Relaxed structures: P4/nmm PrOBr(001) on F-43m InP(100)

2 cells of PrOBr(001) on 2 of InP(100), with [1-10] along [001]; the film is strained by +1.5% and +1.5% in the plane and −2.1% along its normal. The learned potential PET-MAD placed the film on the substrate, for up to three pairs of terminations. DFT then relaxed up to 6 Å on each side of the interface, with the rest of the substrate held and the rest of the film rigid, and the same atoms of each slab alone.

The interface (12 Br, 16 In, 12 O, 16 P and 12 Pr atoms), relaxed in r2SCAN+rVV10:
68
Lattice="4.162 4.162 0 -4.162 4.162 0 0 0 57.6" pbc="T T F"
In -0.001 0.005 7.106
P 0.001 2.387 7.313
P 0.001 5.946 7.311
In -2.08 6.242 8.866
In 2.078 6.242 8.867
P -2.088 4.161 10.354
P 2.088 4.16 10.355
In 0 0 11.818
In 0 4.162 11.818
P 0 2.081 13.289
P 0 6.243 13.289
In -2.081 2.081 14.761
In 2.081 2.081 14.761
P -2.081 4.162 16.232
P 2.081 4.162 16.232
In 0 0 17.704
In 0 4.162 17.704
P 0 2.081 19.175
P 0 6.243 19.175
In -2.081 2.081 20.647
In 2.081 2.081 20.647
P -2.081 4.162 22.118
P 2.081 4.162 22.118
In 0 0 23.59
In 0 4.162 23.59
P 0.001 2.093 25.065
P 0.002 6.232 25.065
In -2.079 2.08 26.555
In -2.079 6.242 26.555
P -2.384 4.161 28.099
P 2.389 4.161 28.099
In 0.003 4.161 28.334
Br 0.007 2.115 30.535
Br 0.007 6.21 30.535
Pr -2.07 4.162 31.991
Pr 2.086 4.162 31.991
O -4.154 4.162 33.141
O -2.073 2.081 33.159
O 0.008 4.162 33.171
O -2.073 6.244 33.159
Pr 0.008 2.081 34.317
Pr 0.008 6.244 34.317
Br -2.073 4.162 35.789
Br 2.089 4.162 35.789
Br 0.008 2.082 37.751
Br 0.008 6.244 37.751
Pr -2.073 4.162 39.22
Pr 2.089 4.162 39.22
O -2.073 2.081 40.378
O -4.154 4.163 40.377
O 0.008 4.163 40.377
O -2.073 6.243 40.378
Pr 0.008 2.082 41.534
Pr 0.008 6.244 41.534
Br -2.073 4.162 43.004
Br 2.089 4.162 43.004
Br 0.008 2.082 44.965
Br 0.008 6.244 44.965
Pr -2.074 4.164 46.453
Pr 2.088 4.164 46.453
O -2.069 2.084 47.646
O -4.149 4.165 47.645
O 0.013 4.165 47.645
O -2.069 6.246 47.646
Pr 0.008 2.083 48.832
Pr 0.008 6.245 48.832
Br -2.075 4.166 50.415
Br 2.087 4.166 50.415

The strained slab of P4/nmm PrOBr(001) alone (12 Br, 12 O and 12 Pr atoms), relaxed in r2SCAN+rVV10:
36
Lattice="4.162 4.162 0 -4.162 4.162 0 0 0 33.6" pbc="T T F"
Br 0.015 2.082 6.837
Br 0.015 6.244 6.836
Pr -2.066 4.163 8.42
Pr 2.096 4.162 8.42
O -2.066 2.082 9.576
O -4.147 4.163 9.576
O 0.015 4.163 9.576
O -2.066 6.244 9.576
Pr 0.015 2.082 10.738
Pr 0.015 6.244 10.738
Br -2.066 4.162 12.213
Br 2.096 4.162 12.213
Br 0.015 2.082 14.175
Br 0.015 6.244 14.175
Pr -2.066 4.162 15.644
Pr 2.096 4.162 15.644
O -2.066 2.081 16.802
O -4.147 4.163 16.801
O 0.015 4.163 16.801
O -2.066 6.243 16.802
Pr 0.015 2.082 17.959
Pr 0.015 6.244 17.959
Br -2.066 4.162 19.428
Br 2.096 4.162 19.428
Br 0.015 2.082 21.389
Br 0.015 6.244 21.389
Pr -2.067 4.163 22.877
Pr 2.095 4.163 22.877
O -2.062 2.084 24.07
O -4.142 4.165 24.069
O 0.02 4.165 24.069
O -2.062 6.246 24.07
Pr 0.014 2.083 25.256
Pr 0.014 6.245 25.256
Br -2.069 4.166 26.839
Br 2.093 4.166 26.839

The interface (12 Br, 16 In, 12 O, 16 P and 12 Pr atoms), relaxed in r2SCAN+rVV10:
68
Lattice="4.162 4.162 0 -4.162 4.162 0 0 0 60.48" pbc="T T F"
P 0.004 6.188 7.296
In -1.606 6.25 9.118
In 1.603 6.253 9.128
P -2.086 4.17 10.53
P 2.081 4.167 10.526
In -0.003 0.025 12.025
In -0.002 4.137 12.021
P 0 2.081 13.489
P 0 6.243 13.489
In -2.081 2.081 14.961
In 2.081 2.081 14.961
P -2.081 4.162 16.432
P 2.081 4.162 16.432
In 0 0 17.904
In 0 4.162 17.904
P 0 2.081 19.375
P 0 6.243 19.375
In -2.081 2.081 20.847
In 2.081 2.081 20.847
P -2.081 4.162 22.318
P 2.081 4.162 22.318
In 0 0 23.79
In 0 4.162 23.79
P 0 2.081 25.261
P 0 6.243 25.261
In -2.074 6.244 26.702
In 2.067 6.244 26.779
P 2.196 4.112 28.228
P -1.967 4.215 28.228
In 0.155 0.415 29.677
In 0.155 3.752 29.676
P -0.824 2.084 31.18
Br 1.792 4.093 33.139
Br -2.372 4.224 33.14
Pr -0.275 2.077 34.624
Pr -0.282 6.239 34.704
O 1.804 2.077 35.839
O -0.276 4.157 35.828
O 3.886 4.159 35.829
O 1.806 6.239 35.817
Pr -2.357 4.156 36.986
Pr 1.806 4.16 36.986
Br -0.274 2.077 38.461
Br -0.274 6.239 38.461
Br -2.355 4.159 40.422
Br 1.807 4.159 40.422
Pr -0.274 2.077 41.891
Pr -0.274 6.239 41.891
O 1.807 2.078 43.048
O -0.275 4.157 43.049
O 3.888 4.157 43.049
O 1.807 6.24 43.048
Pr -2.355 4.159 44.205
Pr 1.807 4.159 44.205
Br -0.274 2.077 45.675
Br -0.274 6.239 45.675
Br -2.355 4.159 47.636
Br 1.807 4.159 47.636
Pr -0.276 2.078 49.124
Pr -0.276 6.24 49.124
O 1.811 2.079 50.316
O -0.271 4.16 50.317
O 3.891 4.16 50.317
O 1.811 6.241 50.316
Pr -2.356 4.16 51.503
Pr 1.806 4.16 51.503
Br -0.277 2.081 53.086
Br -0.277 6.243 53.086
